Relaxed structures from a DFT study of the coincidence interface of Rh(111) with Si-terminated 3C-SiC(111)

They can include metastable forms and reference structures, such as a clean host or a free molecule. Learned potentials proposed many of the starting structures, and made any amorphous part.

A slab (C36Rh47Si36), relaxed in r2SCAN with the first 18 atoms held:
119
Lattice="8.0618 4.6545 0 -8.0618 4.6545 0 0 0 29.5327" pbc="T T F"
Si 2.644 1.559 22.904
Si -0.043 3.11 22.904
Si 5.332 3.11 22.904
Si -2.73 4.662 22.904
Si 2.644 4.662 22.904
Si 8.019 4.662 22.904
Si -0.043 6.213 22.904
Si 5.332 6.213 22.904
Si 2.644 7.765 22.904
C 0.853 1.559 23.533
C -1.834 3.11 23.533
C 3.54 3.11 23.533
C -4.522 4.662 23.533
C 0.853 4.662 23.533
C 6.227 4.662 23.533
C -1.834 6.213 23.533
C 3.54 6.213 23.533
C 0.853 7.765 23.533
Rh -2.884 2.311 6.634
Rh -0.208 2.301 6.639
Rh 2.487 2.31 6.636
Rh -6.917 4.639 6.632
Rh -4.228 4.644 6.631
Rh -1.539 4.635 6.627
Rh 1.146 4.635 6.624
Rh 3.835 4.632 6.639
Rh 6.519 4.634 6.629
Rh -2.883 6.96 6.634
Rh -0.188 6.961 6.642
Rh 2.489 6.96 6.63
Rh -1.546 1.523 8.787
Rh 1.139 1.532 8.802
Rh -5.57 3.866 8.77
Rh -2.889 3.852 8.77
Rh -0.195 3.869 8.766
Rh 2.491 3.861 8.783
Rh 5.174 3.871 8.779
Rh -4.228 6.188 8.779
Rh -1.551 6.19 8.794
Rh 1.157 6.183 8.775
Rh 3.826 6.182 8.811
Rh -0.201 8.513 8.78
Rh -1.526 3.089 10.909
Rh 1.144 3.103 10.947
Rh 3.847 3.106 10.942
Rh -5.567 5.422 10.946
Rh -0.19 5.425 10.936
Rh 1.152 7.738 10.918
Rh -0.218 0.744 10.972
Rh -4.237 3.093 10.952
Rh -2.9 5.388 10.953
Rh 2.483 5.372 10.995
Rh 5.16 5.405 10.984
Rh -1.554 7.757 10.954
Rh -2.887 2.295 13.078
Rh 2.497 2.31 13.095
Rh -0.204 2.354 13.113
Rh -1.564 4.641 13.147
Rh -0.187 6.937 13.107
Rh -2.887 6.992 13.083
Rh 2.494 6.978 13.1
Rh -6.934 4.633 13.152
Rh -4.24 4.642 13.278
Rh 1.272 4.64 13.296
Rh 6.479 4.639 13.293
Si -2.734 1.594 15.305
Si 2.623 1.579 15.311
Si -0.069 3.071 15.338
Si -8.021 4.656 15.299
Si -2.656 4.656 15.303
Si 2.615 4.657 15.29
Si -0.069 6.242 15.335
Si -2.741 7.721 15.305
Si 2.618 7.738 15.312
C 6.243 4.656 15.849
C 3.536 3.131 15.946
C -4.511 4.657 15.875
C 0.818 4.657 15.925
C 3.539 6.186 15.94
C 0.864 1.556 16.011
C -1.835 3.101 16.016
C -1.836 6.214 16.012
C 0.862 7.757 16.015
Si 3.539 3.116 17.845
Si -4.514 4.658 17.831
Si 6.24 4.657 17.821
Si 3.541 6.201 17.843
Si 0.86 1.554 17.877
Si -1.833 3.106 17.879
Si 0.848 4.657 17.855
Si -1.834 6.211 17.877
Si 0.859 7.762 17.879
C -0.938 1.546 18.471
C -3.633 3.106 18.461
C 1.751 3.114 18.472
C -6.298 4.658 18.476
C -0.936 4.659 18.486
C 4.45 4.659 18.451
C -3.633 6.211 18.461
C 1.752 6.201 18.471
C -0.938 7.769 18.472
Si -0.939 1.551 20.375
Si -3.63 3.109 20.37
Si 1.751 3.112 20.375
Si -6.304 4.659 20.378
Si -0.935 4.66 20.382
Si 4.444 4.66 20.366
Si -3.63 6.21 20.37
Si 1.751 6.207 20.375
Si -0.939 7.768 20.375
C 2.645 1.56 20.972
C -0.042 3.105 20.971
C 5.331 3.107 20.967
C -2.732 4.66 20.967
C 2.652 4.66 20.968
C 8.025 4.66 20.971
C -0.041 6.214 20.97
C 5.332 6.213 20.967
C 2.645 7.76 20.972

A slab (C36Rh48Si36), relaxed in r2SCAN with the first 18 atoms held:
120
Lattice="8.0618 4.6545 0 -8.0618 4.6545 0 0 0 29.5327" pbc="T T F"
Si 2.683 1.55 22.904
Si -0.004 3.101 22.904
Si 5.371 3.101 22.904
Si -2.691 4.653 22.904
Si 2.683 4.653 22.904
Si 8.058 4.653 22.904
Si -0.004 6.204 22.904
Si 5.371 6.204 22.904
Si 2.683 7.756 22.904
C 0.892 1.55 23.533
C -1.795 3.101 23.533
C 3.579 3.101 23.533
C -4.483 4.653 23.533
C 0.892 4.653 23.533
C 6.266 4.653 23.533
C -1.795 6.204 23.533
C 3.579 6.204 23.533
C 0.892 7.756 23.533
Rh -3.139 2.328 6.594
Rh -0.454 2.324 6.594
Rh 2.235 2.328 6.594
Rh -7.168 4.652 6.594
Rh -4.483 4.653 6.587
Rh -1.793 4.652 6.594
Rh 0.892 4.653 6.587
Rh 3.581 4.652 6.594
Rh 6.266 4.653 6.587
Rh -3.141 6.978 6.594
Rh -0.452 6.982 6.594
Rh 2.234 6.978 6.594
Rh -1.791 1.546 8.736
Rh -5.826 3.883 8.736
Rh -3.144 3.875 8.736
Rh -0.451 3.883 8.736
Rh 2.23 3.875 8.736
Rh 4.923 3.883 8.736
Rh -4.478 6.201 8.736
Rh 0.896 6.201 8.736
Rh -0.457 8.529 8.736
Rh 0.892 1.55 8.765
Rh -1.795 6.204 8.765
Rh 3.579 6.204 8.765
Rh -0.459 0.76 10.92
Rh -4.492 3.114 10.92
Rh -1.795 3.101 10.882
Rh 0.883 3.114 10.92
Rh 3.579 3.101 10.882
Rh -5.811 5.43 10.92
Rh -3.146 5.414 10.92
Rh -0.436 5.43 10.92
Rh 2.229 5.414 10.92
Rh 4.938 5.43 10.92
Rh -1.804 7.769 10.92
Rh 0.892 7.756 10.882
Rh -3.127 2.311 13.089
Rh -0.446 2.343 13.089
Rh 2.248 2.311 13.089
Rh -7.188 4.649 13.089
Rh -1.814 4.649 13.089
Rh 3.561 4.649 13.089
Rh -3.133 6.998 13.089
Rh -0.439 6.966 13.089
Rh 2.241 6.998 13.089
Rh -4.483 4.653 13.265
Rh 0.892 4.653 13.265
Rh 6.266 4.653 13.265
Si -2.717 1.597 15.307
Si 2.658 1.597 15.307
Si -0.032 3.055 15.307
Si -8.012 4.651 15.307
Si -2.637 4.651 15.307
Si 2.737 4.651 15.307
Si -0.03 6.252 15.307
Si -2.719 7.71 15.307
Si 2.655 7.71 15.307
C -4.483 4.653 15.857
C 0.892 4.653 15.857
C 6.266 4.653 15.857
C 0.892 1.55 16.002
C -1.795 3.101 16.006
C 3.579 3.101 16.006
C -1.795 6.204 16.002
C 3.579 6.204 16.002
C 0.892 7.756 16.006
Si -4.483 4.653 17.827
Si 0.892 4.653 17.827
Si 6.266 4.653 17.827
Si 0.892 1.55 17.87
Si -1.795 3.101 17.872
Si 3.579 3.101 17.872
Si -1.795 6.204 17.87
Si 3.579 6.204 17.87
Si 0.892 7.756 17.872
C -0.904 1.541 18.47
C -3.592 3.109 18.47
C 1.783 3.109 18.47
C -6.265 4.653 18.47
C -0.89 4.653 18.47
C 4.484 4.653 18.47
C -3.591 6.196 18.47
C 1.783 6.196 18.47
C -0.905 7.764 18.47
Si -0.903 1.544 20.374
Si -3.59 3.106 20.374
Si 1.784 3.106 20.374
Si -6.268 4.653 20.374
Si -0.894 4.653 20.374
Si 4.481 4.653 20.374
Si -3.59 6.199 20.374
Si 1.785 6.199 20.374
Si -0.903 7.761 20.374
C 2.682 1.553 20.971
C -0.006 3.098 20.971
C -2.688 4.653 20.971
C 2.687 4.653 20.971
C -0.006 6.207 20.971
C 5.369 6.207 20.971
C -2.693 7.753 20.971
C 2.682 7.753 20.971
C -0.001 9.307 20.971

A slab (C36Rh48Si36), relaxed in r2SCAN with the first 18 atoms held:
120
Lattice="8.0618 4.6545 0 -8.0618 4.6545 0 0 0 29.5327" pbc="T T F"
Si 2.644 1.559 22.904
Si -0.043 3.11 22.904
Si 5.332 3.11 22.904
Si -2.73 4.662 22.904
Si 2.644 4.662 22.904
Si 8.019 4.662 22.904
Si -0.043 6.213 22.904
Si 5.332 6.213 22.904
Si 2.644 7.765 22.904
C 0.853 1.559 23.533
C -1.834 3.11 23.533
C 3.54 3.11 23.533
C -4.522 4.662 23.533
C 0.853 4.662 23.533
C 6.227 4.662 23.533
C -1.834 6.213 23.533
C 3.54 6.213 23.533
C 0.853 7.765 23.533
Rh -1.832 1.558 6.594
Rh 0.853 1.559 6.587
Rh -5.866 3.888 6.594
Rh -3.18 3.884 6.594
Rh -0.491 3.888 6.594
Rh 2.195 3.884 6.594
Rh 4.883 3.888 6.594
Rh -4.519 6.213 6.594
Rh -1.834 6.213 6.587
Rh 0.855 6.213 6.594
Rh 3.54 6.213 6.587
Rh -0.492 8.539 6.594
Rh -0.49 0.789 8.736
Rh -4.517 3.107 8.736
Rh 0.857 3.107 8.736
Rh -5.87 5.435 8.736
Rh -3.177 5.443 8.736
Rh -0.496 5.435 8.736
Rh 2.197 5.443 8.736
Rh 4.879 5.435 8.736
Rh -1.83 7.761 8.736
Rh -1.834 3.11 8.764
Rh 3.54 3.11 8.764
Rh 0.853 7.765 8.764
Rh -3.185 2.32 10.921
Rh -0.475 2.336 10.921
Rh 2.19 2.32 10.921
Rh -7.218 4.675 10.921
Rh -4.522 4.662 10.881
Rh -1.843 4.675 10.921
Rh 0.853 4.662 10.881
Rh 3.531 4.675 10.921
Rh 6.227 4.662 10.881
Rh -3.162 6.99 10.921
Rh -0.497 6.975 10.921
Rh 2.212 6.99 10.921
Rh -1.853 1.555 13.088
Rh -5.853 3.872 13.088
Rh -3.172 3.904 13.088
Rh -0.478 3.872 13.088
Rh 2.202 3.904 13.088
Rh 4.896 3.872 13.088
Rh -4.54 6.209 13.088
Rh 0.835 6.209 13.088
Rh -0.485 8.558 13.088
Rh 0.853 1.559 13.27
Rh -1.834 6.213 13.27
Rh 3.54 6.213 13.27
Si -2.676 1.557 15.307
Si 2.698 1.557 15.307
Si -5.443 3.158 15.307
Si -0.068 3.158 15.307
Si 5.306 3.158 15.307
Si -2.758 4.616 15.307
Si 2.616 4.616 15.307
Si 7.991 4.616 15.307
Si 0.011 6.212 15.307
C 0.853 1.559 15.858
C -1.834 6.213 15.858
C 3.54 6.213 15.858
C -1.834 3.11 16.001
C 3.54 3.11 16.001
C -4.522 4.662 16.006
C 0.853 4.662 16.006
C 6.227 4.662 16.006
C 0.853 7.765 16.001
Si 0.853 1.559 17.828
Si -1.834 6.213 17.828
Si 3.54 6.213 17.828
Si -1.834 3.11 17.87
Si 3.54 3.11 17.87
Si -4.522 4.662 17.872
Si 0.853 4.662 17.872
Si 6.227 4.662 17.872
Si 0.853 7.765 17.87
C -0.929 1.559 18.47
C -3.63 3.102 18.47
C 1.744 3.102 18.47
C -6.318 4.67 18.47
C -0.943 4.67 18.47
C 4.431 4.67 18.47
C -3.617 6.214 18.47
C 1.758 6.214 18.47
C -0.943 7.757 18.47
Si -0.933 1.559 20.374
Si -3.629 3.105 20.374
Si 1.746 3.105 20.374
Si -6.316 4.667 20.374
Si -0.942 4.667 20.374
Si 4.433 4.667 20.374
Si -3.62 6.213 20.374
Si 1.755 6.213 20.374
Si -0.941 7.759 20.374
C 2.648 1.559 20.97
C -0.044 3.113 20.97
C 5.33 3.113 20.97
C -2.732 4.659 20.97
C 2.643 4.659 20.97
C 8.017 4.659 20.97
C -0.039 6.213 20.97
C 5.335 6.213 20.97
C 2.643 7.768 20.97

A slab (C36Rh48Si36), relaxed in r2SCAN with the first 18 atoms held:
120
Lattice="8.0618 4.6545 0 -8.0618 4.6545 0 0 0 29.5327" pbc="T T F"
Si 2.654 1.543 22.904
Si -0.033 3.094 22.904
Si 5.342 3.094 22.904
Si -2.72 4.646 22.904
Si 2.654 4.646 22.904
Si 8.029 4.646 22.904
Si -0.033 6.197 22.904
Si 5.342 6.197 22.904
Si 2.654 7.749 22.904
C 0.863 1.543 23.533
C -1.824 3.094 23.533
C 3.55 3.094 23.533
C -4.512 4.646 23.533
C 0.863 4.646 23.533
C 6.237 4.646 23.533
C -1.824 6.197 23.533
C 3.55 6.197 23.533
C 0.863 7.749 23.533
Rh -1.373 2.318 6.591
Rh 1.309 2.322 6.591
Rh 4.001 2.318 6.591
Rh -5.41 4.643 6.591
Rh -2.72 4.646 6.605
Rh -0.035 4.643 6.591
Rh 2.654 4.646 6.605
Rh 5.339 4.643 6.591
Rh 8.029 4.646 6.605
Rh -1.378 6.977 6.591
Rh 1.314 6.973 6.591
Rh 3.997 6.977 6.591
Rh 2.654 1.543 8.716
Rh -0.033 6.197 8.716
Rh 5.342 6.197 8.716
Rh -0.029 1.546 8.755
Rh -4.068 3.872 8.755
Rh -1.376 3.865 8.755
Rh 1.306 3.872 8.755
Rh 3.998 3.865 8.755
Rh 6.681 3.872 8.755
Rh -2.716 6.2 8.755
Rh 2.658 6.2 8.755
Rh 1.311 8.52 8.755
Rh -2.732 3.081 10.9
Rh -0.033 3.094 10.924
Rh 2.642 3.081 10.9
Rh 5.342 3.094 10.924
Rh -6.734 5.418 10.9
Rh -4.069 5.439 10.9
Rh -1.359 5.418 10.9
Rh 1.305 5.439 10.9
Rh 4.015 5.418 10.9
Rh 6.68 5.439 10.9
Rh -0.045 7.736 10.9
Rh 2.654 7.749 10.924
Rh -2.72 4.646 13.039
Rh 2.654 4.646 13.039
Rh 8.029 4.646 13.039
Rh -1.381 2.321 13.168
Rh 1.311 2.314 13.168
Rh 3.993 2.321 13.168
Rh -5.403 4.649 13.168
Rh -0.029 4.649 13.168
Rh 5.346 4.649 13.168
Rh -1.377 6.968 13.168
Rh 1.306 6.976 13.168
Rh 3.998 6.968 13.168
Si 2.654 1.543 15.283
Si -0.033 3.094 15.273
Si 5.342 3.094 15.273
Si -2.72 4.646 15.348
Si 2.654 4.646 15.348
Si 8.029 4.646 15.348
Si -0.033 6.197 15.283
Si 5.342 6.197 15.283
Si 2.654 7.749 15.273
C 0.864 1.546 15.959
C -1.823 3.092 15.959
C 3.552 3.092 15.959
C -4.515 4.646 15.959
C 0.86 4.646 15.959
C 6.234 4.646 15.959
C -1.823 6.2 15.959
C 3.551 6.2 15.959
C 0.865 7.746 15.959
Si 0.866 1.549 17.856
Si -1.821 3.089 17.856
Si 3.554 3.089 17.856
Si -4.518 4.646 17.856
Si 0.857 4.646 17.856
Si 6.231 4.646 17.856
Si -1.822 6.203 17.856
Si 3.553 6.203 17.856
Si 0.866 7.744 17.856
C -0.928 1.541 18.471
C -3.615 3.096 18.471
C 1.76 3.096 18.471
C -6.306 4.646 18.471
C -0.931 4.646 18.471
C 4.443 4.646 18.471
C -3.615 6.195 18.471
C 1.759 6.195 18.471
C -0.927 7.751 18.471
Si -0.928 1.542 20.374
Si -3.615 3.096 20.374
Si 1.759 3.096 20.374
Si -6.305 4.646 20.374
Si -0.93 4.646 20.374
Si 4.444 4.646 20.374
Si -3.615 6.196 20.374
Si 1.759 6.196 20.374
Si -0.928 7.75 20.374
C 2.654 1.543 20.97
C -0.033 3.094 20.97
C 5.342 3.094 20.97
C -2.72 4.646 20.973
C 2.654 4.646 20.973
C 8.029 4.646 20.973
C -0.033 6.197 20.97
C 5.342 6.197 20.97
C 2.654 7.749 20.97

A slab (C36Rh49Si36), relaxed in r2SCAN with the first 18 atoms held:
121
Lattice="8.0618 4.6545 0 -8.0618 4.6545 0 0 0 29.5327" pbc="T T F"
Si 0 0 22.904
Si -2.687 1.551 22.904
Si 2.687 1.551 22.904
Si -5.375 3.103 22.904
Si 0 3.103 22.904
Si 5.375 3.103 22.904
Si -2.687 4.654 22.904
Si 2.687 4.654 22.904
Si 0 6.206 22.904
C 0.896 1.551 23.533
C -1.792 3.103 23.533
C 3.583 3.103 23.533
C -4.479 4.654 23.533
C 0.896 4.654 23.533
C 6.27 4.654 23.533
C -1.792 6.206 23.533
C 3.583 6.206 23.533
C 0.896 7.757 23.533
Rh -0.497 0.785 6.47
Rh -4.533 3.114 6.51
Rh -1.857 3.111 6.489
Rh 0.837 3.116 6.472
Rh 3.531 3.131 6.491
Rh -3.191 5.447 6.501
Rh -0.501 5.441 6.501
Rh 2.191 5.446 6.512
Rh 4.87 5.447 6.511
Rh -5.873 5.45 6.471
Rh -1.842 7.773 6.5
Rh 0.853 7.764 6.489
Rh -0.513 2.338 8.612
Rh 2.19 2.355 8.614
Rh -7.21 4.66 8.611
Rh -4.536 4.653 8.643
Rh -1.869 4.66 8.638
Rh 0.86 4.673 8.644
Rh 6.203 4.68 8.643
Rh -3.184 7.023 8.641
Rh -0.481 6.979 8.639
Rh -3.206 2.348 8.689
Rh 3.543 4.677 8.696
Rh 2.188 6.978 8.69
Rh 0.844 1.565 10.726
Rh -0.492 3.898 10.721
Rh -4.527 6.208 10.723
Rh -0.514 8.552 10.721
Rh -1.844 1.599 10.8
Rh -5.903 3.88 10.804
Rh 2.208 3.879 10.818
Rh -1.844 6.22 10.761
Rh -3.207 3.908 10.894
Rh 4.892 3.901 10.912
Rh 0.837 6.199 10.897
Rh 3.529 6.22 10.88
Rh 2.292 1.942 12.985
Rh -0.194 2.606 12.985
Rh -7.587 4.776 12.983
Rh -0.77 5.177 12.98
Rh -3.256 5.811 12.987
Rh -1.46 7.645 12.992
Rh -5.094 4.101 13.223
Rh 6.036 5.438 13.213
Rh 1.631 4.435 13.251
Rh -2.582 3.337 13.362
Rh 4.124 3.644 13.39
Rh 3.547 6.211 13.407
Rh 1.041 6.993 13.365
Si 0.012 0.014 15.295
Si -2.685 1.567 15.342
Si 2.664 1.557 15.29
Si 0 3.081 15.292
Si 2.697 4.647 15.349
Si -2.723 4.69 15.295
Si -0.02 6.162 15.299
Si -2.637 7.768 15.295
Si 2.669 7.757 15.343
C -1.795 3.121 15.948
C 3.597 3.094 15.942
C 0.878 7.75 15.948
C 0.893 1.552 15.977
C 0.884 4.635 15.954
C -4.495 4.672 15.959
C 6.289 4.659 15.96
C -1.795 6.205 15.954
C 3.581 6.208 15.967
Si 0.893 1.552 17.857
Si -1.8 3.11 17.854
Si 3.591 3.106 17.852
Si 0.894 4.644 17.857
Si -4.491 4.66 17.858
Si 6.276 4.661 17.858
Si -1.794 6.206 17.854
Si 3.581 6.208 17.869
Si 0.89 7.749 17.854
C -0.9 1.56 18.471
C -3.59 3.108 18.466
C 1.798 3.102 18.468
C -6.279 4.649 18.47
C -0.898 4.655 18.465
C 4.482 4.658 18.465
C -3.585 6.208 18.465
C 1.788 6.2 18.465
C -0.898 7.757 18.466
Si -0.899 1.555 20.375
Si -3.587 3.105 20.375
Si 1.793 3.103 20.374
Si -6.275 4.652 20.375
Si -0.897 4.654 20.374
Si 4.479 4.656 20.374
Si -3.585 6.207 20.374
Si 1.789 6.204 20.374
Si -0.897 7.758 20.374
C -0.004 0.001 20.969
C 2.686 1.55 20.968
C -2.69 1.554 20.969
C 0.001 3.105 20.968
C 5.373 3.103 20.967
C -2.689 4.656 20.967
C 2.687 4.655 20.969
C -0.002 6.206 20.967
C 2.684 7.756 20.969

A slab (C36Rh48Si36), relaxed in r2SCAN with the first 18 atoms held:
120
Lattice="8.0618 4.6545 0 -8.0618 4.6545 0 0 0 29.5327" pbc="T T F"
Si 2.653 1.542 22.904
Si -0.034 3.094 22.904
Si 5.341 3.094 22.904
Si -2.721 4.645 22.904
Si 2.653 4.645 22.904
Si 8.028 4.645 22.904
Si -0.034 6.197 22.904
Si 5.341 6.197 22.904
Si 2.653 7.748 22.904
C 0.862 1.542 23.533
C -1.825 3.094 23.533
C 3.549 3.094 23.533
C -4.513 4.645 23.533
C 0.862 4.645 23.533
C 6.236 4.645 23.533
C -1.825 6.197 23.533
C 3.549 6.197 23.533
C 0.862 7.748 23.533
Rh -0.482 0.769 6.594
Rh -4.51 3.093 6.594
Rh -1.825 3.094 6.586
Rh 0.864 3.093 6.594
Rh 3.549 3.094 6.586
Rh -5.858 5.419 6.594
Rh -3.169 5.423 6.594
Rh -0.484 5.419 6.594
Rh 2.205 5.423 6.594
Rh 4.891 5.419 6.594
Rh -1.823 7.747 6.594
Rh 0.862 7.748 6.586
Rh -3.168 2.324 8.736
Rh -0.487 2.316 8.736
Rh 2.206 2.324 8.736
Rh -7.195 4.642 8.736
Rh -1.821 4.642 8.736
Rh 3.554 4.642 8.736
Rh -3.174 6.97 8.736
Rh -0.481 6.978 8.736
Rh 2.2 6.97 8.736
Rh -4.513 4.645 8.764
Rh 0.862 4.645 8.764
Rh 6.236 4.645 8.764
Rh 0.862 1.542 10.881
Rh -1.834 1.555 10.92
Rh -5.863 3.855 10.92
Rh -3.153 3.871 10.92
Rh -0.488 3.855 10.92
Rh 2.221 3.871 10.92
Rh 4.886 3.855 10.92
Rh -4.522 6.21 10.92
Rh -1.825 6.197 10.881
Rh 0.853 6.21 10.92
Rh 3.549 6.197 10.881
Rh -0.466 8.525 10.92
Rh -0.469 0.752 13.089
Rh -4.531 3.09 13.089
Rh 0.843 3.09 13.089
Rh -5.85 5.439 13.089
Rh -3.157 5.407 13.089
Rh -0.476 5.439 13.089
Rh 2.218 5.407 13.089
Rh 4.899 5.439 13.089
Rh -1.844 7.744 13.089
Rh -1.825 3.094 13.264
Rh 3.549 3.094 13.264
Rh 0.862 7.748 13.264
Si -0.06 0.038 15.307
Si -5.354 3.092 15.307
Si 0.02 3.092 15.307
Si -2.747 4.693 15.307
Si 2.628 4.693 15.307
Si -5.437 6.151 15.307
Si -0.062 6.151 15.307
Si 5.312 6.151 15.307
Si -2.667 7.747 15.307
C -1.825 3.094 15.857
C 3.549 3.094 15.857
C 0.862 7.748 15.857
C 0.862 1.542 16.006
C -4.513 4.645 16.002
C 0.862 4.645 16.002
C 6.236 4.645 16.002
C -1.825 6.197 16.006
C 3.549 6.197 16.006
Si -1.825 3.094 17.827
Si 3.549 3.094 17.827
Si 0.862 7.748 17.827
Si 0.862 1.542 17.872
Si -4.513 4.645 17.87
Si 0.862 4.645 17.87
Si 6.236 4.645 17.87
Si -1.825 6.197 17.872
Si 3.549 6.197 17.872
C -0.935 1.55 18.47
C -3.608 3.094 18.47
C 1.767 3.094 18.47
C -6.309 4.637 18.47
C -0.934 4.637 18.47
C 4.441 4.637 18.47
C -3.622 6.205 18.47
C 1.753 6.205 18.47
C -0.92 7.748 18.47
Si -0.933 1.547 20.374
Si -3.611 3.094 20.374
Si 1.764 3.094 20.374
Si -6.307 4.64 20.374
Si -0.932 4.64 20.374
Si 4.442 4.64 20.374
Si -3.62 6.202 20.374
Si 1.755 6.202 20.374
Si -0.924 7.748 20.374
C 2.652 1.539 20.971
C -0.03 3.094 20.971
C 5.344 3.094 20.971
C -2.723 4.648 20.971
C 2.652 4.648 20.971
C 8.026 4.648 20.971
C -0.036 6.194 20.971
C 5.339 6.194 20.971
C 2.657 7.748 20.971

A periodic cell (C36Rh84Si36), relaxed in r2SCAN with the first 30 atoms held:
156
Lattice="8.0618 4.6545 0 -8.0618 4.6545 0 0 0 25.4217" pbc="T T T"
Rh -3.144 2.312 0.921
Rh -0.436 2.328 0.921
Rh 2.23 2.312 0.921
Rh -7.179 4.665 0.921
Rh -1.804 4.665 0.921
Rh 3.57 4.665 0.921
Rh -3.123 6.982 0.921
Rh -0.457 6.966 0.921
Rh 2.251 6.982 0.921
Rh -4.482 4.653 0.99
Rh 0.893 4.653 0.99
Rh 6.267 4.653 0.99
Si -5.377 3.107 23.861
Si -0.002 3.107 23.861
Si 5.372 3.107 23.861
Si -2.695 4.651 23.861
Si 2.679 4.651 23.861
Si 8.054 4.651 23.861
Si -5.374 6.201 23.861
Si 0.001 6.201 23.861
Si 5.375 6.201 23.861
C -4.482 4.653 24.351
C 0.893 4.653 24.351
C 6.267 4.653 24.351
C 0.893 1.55 24.484
C -1.795 3.102 24.503
C 3.58 3.102 24.503
C -1.795 6.205 24.484
C 3.58 6.205 24.484
C 0.893 7.756 24.503
Rh -1.798 1.564 3.136
Rh 0.893 1.55 3.075
Rh -5.835 3.867 3.136
Rh -3.125 3.874 3.136
Rh -0.461 3.867 3.136
Rh 2.25 3.874 3.136
Rh 4.914 3.867 3.136
Rh -4.486 6.218 3.136
Rh -1.795 6.205 3.075
Rh 0.889 6.218 3.136
Rh 3.58 6.205 3.075
Rh -0.437 8.528 3.136
Rh -0.45 0.775 5.305
Rh -4.481 3.101 5.305
Rh -1.795 3.102 5.333
Rh 0.893 3.101 5.305
Rh 3.58 3.102 5.333
Rh -5.827 5.429 5.305
Rh -3.138 5.43 5.305
Rh -0.452 5.429 5.305
Rh 2.237 5.43 5.305
Rh 4.922 5.429 5.305
Rh -1.794 7.755 5.305
Rh 0.893 7.756 5.333
Rh -3.141 2.327 7.508
Rh -0.451 2.323 7.508
Rh 2.234 2.327 7.508
Rh -7.167 4.654 7.508
Rh -4.482 4.653 7.511
Rh -1.792 4.654 7.508
Rh 0.893 4.653 7.511
Rh 3.582 4.654 7.508
Rh 6.267 4.653 7.511
Rh -3.138 6.978 7.508
Rh -0.453 6.982 7.508
Rh 2.236 6.978 7.508
Rh -1.787 1.548 9.699
Rh 0.893 1.55 9.715
Rh -5.828 3.885 9.699
Rh -3.144 3.872 9.699
Rh -0.453 3.885 9.699
Rh 2.23 3.872 9.699
Rh 4.922 3.885 9.699
Rh -4.474 6.202 9.699
Rh -1.795 6.205 9.715
Rh 0.9 6.202 9.699
Rh 3.58 6.205 9.715
Rh -0.457 8.526 9.699
Rh -0.459 0.76 11.899
Rh -4.49 3.116 11.899
Rh -1.795 3.102 11.862
Rh 0.884 3.116 11.899
Rh 3.58 3.102 11.862
Rh -5.809 5.429 11.899
Rh -3.147 5.415 11.899
Rh -0.435 5.429 11.899
Rh 2.228 5.415 11.899
Rh 4.94 5.429 11.899
Rh -1.803 7.77 11.899
Rh 0.893 7.756 11.862
Rh -3.125 2.312 14.06
Rh -0.445 2.344 14.06
Rh 2.25 2.312 14.06
Rh -7.188 4.649 14.06
Rh -1.814 4.649 14.06
Rh 3.561 4.649 14.06
Rh -3.133 6.999 14.06
Rh -0.438 6.966 14.06
Rh 2.242 6.999 14.06
Rh -4.482 4.653 14.228
Rh 0.893 4.653 14.228
Rh 6.267 4.653 14.228
Si -2.718 1.598 16.279
Si 2.657 1.598 16.279
Si -0.031 3.054 16.279
Si -8.01 4.653 16.279
Si -2.635 4.653 16.279
Si 2.739 4.653 16.279
Si -0.031 6.252 16.279
Si -2.718 7.708 16.279
Si 2.657 7.708 16.279
C -4.482 4.653 16.826
C 0.893 4.653 16.826
C 6.267 4.653 16.826
C 0.893 1.55 16.977
C -1.795 3.102 16.978
C 3.58 3.102 16.978
C -1.795 6.205 16.977
C 3.58 6.205 16.977
C 0.893 7.756 16.978
Si 0.893 1.55 18.842
Si -1.795 3.102 18.843
Si 3.58 3.102 18.843
Si -4.482 4.653 18.792
Si 0.893 4.653 18.792
Si 6.267 4.653 18.792
Si -1.795 6.205 18.842
Si 3.58 6.205 18.842
Si 0.893 7.756 18.843
C -0.905 1.539 19.443
C -3.592 3.112 19.443
C 1.782 3.112 19.443
C -6.261 4.653 19.443
C -0.887 4.653 19.443
C 4.488 4.653 19.443
C -3.592 6.194 19.443
C 1.783 6.194 19.443
C -0.905 7.766 19.443
Si -0.903 1.542 21.338
Si -3.591 3.109 21.338
Si 1.784 3.109 21.338
Si -6.265 4.653 21.338
Si -0.89 4.653 21.338
Si 4.484 4.653 21.338
Si -3.59 6.197 21.338
Si 1.784 6.197 21.338
Si -0.904 7.764 21.338
C -2.697 1.563 21.953
C 2.678 1.563 21.953
C -0.011 3.09 21.953
C -8.05 4.652 21.953
C -2.676 4.652 21.953
C 2.699 4.652 21.953
C -0.01 6.218 21.953
C -2.698 7.744 21.953
C 2.676 7.744 21.953
